Relaxed surfaces of MnGeCo2 (Fm-3m)

Miller indices refer to the conventional cell with roughly a = 5.7 Å. A slab's termination, or an adsorbate's site, needn't be the most stable one. Unless it was free, the lattice is the bulk crystal's, which may come from another functional.

A (110) slab (12 Co, 6 Ge and 6 Mn atoms, net moment 33 μB), relaxed in r2SCAN:
24
Lattice="4.0201 0 0 0 5.6853 0 0 0 24.3303" pbc="T T F"
Mn 0 0 7.122
Co 2.01 1.481 7.14
Co 2.01 4.205 7.14
Ge 0 2.843 7.158
Ge 2.01 0 9.119
Co 0 1.416 9.161
Mn 2.01 2.843 9.16
Co 0 4.269 9.161
Mn 0 0 11.168
Co 2.01 1.415 11.161
Ge 0 2.843 11.158
Co 2.01 4.27 11.161
Ge 2.01 0 13.172
Co 0 1.427 13.17
Mn 2.01 2.843 13.162
Co 0 4.258 13.17
Mn 0 0 15.17
Co 2.01 1.426 15.169
Ge 0 2.843 15.211
Co 2.01 4.259 15.169
Ge 2.01 0 17.172
Co 0 1.362 17.19
Mn 2.01 2.843 17.208
Co 0 4.323 17.19

A (331) slab (32 Co, 16 Ge and 16 Mn atoms, net moment 92.3 μB), relaxed in r2SCAN:
64
Lattice="4.0201 0 0 0 17.5232 0 0 0 24.7144" pbc="T T F"
Mn 0 0.064 7.151
Co 2.01 16.094 7.51
Co 0 7.28 7.609
Ge 2.01 5.895 7.768
Ge 0 14.765 7.793
Co 2.01 13.448 8.072
Co 0 4.663 8.157
Mn 2.01 3.218 8.354
Mn 0 11.993 8.403
Co 0 1.869 8.828
Co 2.01 10.563 8.752
Ge 2.01 0.489 9.064
Ge 0 9.248 9.089
Co 2.01 7.847 9.278
Co 0 16.631 9.421
Mn 0 6.445 9.833
Mn 2.01 15.231 9.759
Co 2.01 5.058 10.098
Co 0 13.846 10.064
Ge 2.01 12.452 10.342
Ge 0 3.704 10.419
Co 2.01 2.31 10.718
Co 0 11.078 10.712
Mn 2.01 9.674 11.02
Mn 0 0.929 11.071
Co 0 8.315 11.391
Co 2.01 17.075 11.374
Ge 2.01 6.915 11.695
Ge 0 15.679 11.706
Co 2.01 14.291 12.021
Co 0 5.527 12.082
Mn 0 12.919 12.337
Mn 2.01 4.143 12.377
Co 2.01 11.535 12.632
Co 0 2.771 12.693
Ge 2.01 1.383 13.009
Ge 0 10.148 13.02
Co 2.01 8.747 13.323
Co 0 17.51 13.34
Mn 2.01 16.133 13.644
Mn 0 7.388 13.695
Co 2.01 5.984 14.002
Co 0 14.752 13.997
Ge 2.01 13.359 14.296
Ge 0 4.61 14.372
Co 0 12.004 14.617
Co 2.01 3.217 14.65
Mn 2.01 10.617 14.881
Mn 0 1.831 14.955
Co 2.01 0.431 15.293
Co 0 9.215 15.436
Ge 2.01 7.814 15.626
Ge 0 16.573 15.651
Co 2.01 15.194 15.886
Co 0 6.499 15.962
Mn 2.01 5.069 16.311
Mn 0 13.844 16.36
Co 0 3.614 16.642
Co 2.01 12.399 16.557
Ge 2.01 2.297 16.922
Ge 0 11.167 16.947
Co 2.01 9.782 17.106
Co 0 0.968 17.204
Mn 2.01 16.998 17.564

A (111) slab (8 Co, 4 Ge and 4 Mn atoms, net moment 22.8 μB), relaxed in r2SCAN with the first 6 atoms held:
16
Lattice="4.0201 0 0 -2.0101 3.4815 0 0 0 26.589" pbc="T T F"
Co 2.01 1.161 11.243
Ge 0 0 12.064
Co 0 2.321 12.884
Mn 2.01 1.161 13.705
Co 0 0 14.525
Ge 0 2.321 15.346
Mn 0 0 7.063
Co 0 2.321 7.998
Ge 2.01 1.161 8.766
Co 0 0 9.578
Mn 0 2.321 10.43
Co 2.01 1.161 16.166
Mn 0 0 16.963
Co 0 2.321 17.946
Ge 2.01 1.161 18.641
Co 0 0 19.35

A (210) slab (36 Co, 18 Ge and 18 Mn atoms, net moment 105.7 μB), relaxed in r2SCAN:
72
Lattice="5.6853 0 0 0 12.7127 0 0 0 25.7214" pbc="T T F"
Co 1.435 2.209 7.182
Co 4.25 2.209 7.182
Mn 0 0.065 7.733
Mn 2.843 6.342 7.713
Ge 2.843 0.145 7.773
Ge 0 6.276 7.828
Co 1.377 4.343 8.313
Co 4.309 4.343 8.313
Co 1.496 10.862 8.378
Co 4.19 10.862 8.378
Mn 0 8.912 8.914
Ge 2.843 8.91 9.038
Mn 2.843 2.531 9.135
Ge 0 2.515 9.155
Co 1.437 6.993 9.628
Co 4.249 6.993 9.628
Co 1.416 0.626 9.713
Co 4.269 0.626 9.713
Mn 0 5.078 10.287
Ge 2.843 5.064 10.28
Ge 0 11.418 10.285
Mn 2.843 11.442 10.333
Co 1.409 9.531 10.926
Co 4.276 9.531 10.926
Co 1.424 3.18 10.994
Co 4.261 3.18 10.994
Mn 0 1.262 11.63
Ge 2.843 1.256 11.633
Ge 0 7.623 11.558
Mn 2.843 7.635 11.564
Co 1.425 5.719 12.194
Co 4.261 5.719 12.194
Co 1.416 12.072 12.242
Co 4.27 12.072 12.242
Ge 0 3.814 12.861
Mn 2.843 3.814 12.861
Mn 0 10.17 12.861
Ge 2.843 10.17 12.861
Co 1.425 1.908 13.528
Co 4.261 1.908 13.528
Co 1.416 8.268 13.479
Co 4.27 8.268 13.479
Mn 0 6.365 14.091
Ge 2.843 6.371 14.089
Ge 0 0.005 14.163
Mn 2.843 12.705 14.158
Co 1.424 4.447 14.728
Co 4.261 4.447 14.728
Co 1.409 10.809 14.796
Co 4.276 10.809 14.796
Mn 0 2.55 15.435
Ge 2.843 2.563 15.442
Ge 0 8.922 15.437
Mn 2.843 8.898 15.388
Co 1.416 7.001 16.009
Co 4.269 7.001 16.009
Co 1.437 0.634 16.093
Co 4.249 0.634 16.093
Ge 0 5.113 16.566
Mn 2.843 5.096 16.586
Ge 2.843 11.43 16.683
Mn 0 11.428 16.808
Co 1.496 9.479 17.344
Co 4.19 9.479 17.344
Co 1.377 3.285 17.408
Co 4.309 3.285 17.408
Ge 0 1.352 17.894
Ge 2.843 7.483 17.948
Mn 2.843 1.286 18.008
Mn 0 7.562 17.988
Co 1.435 5.419 18.539
Co 4.25 5.419 18.539
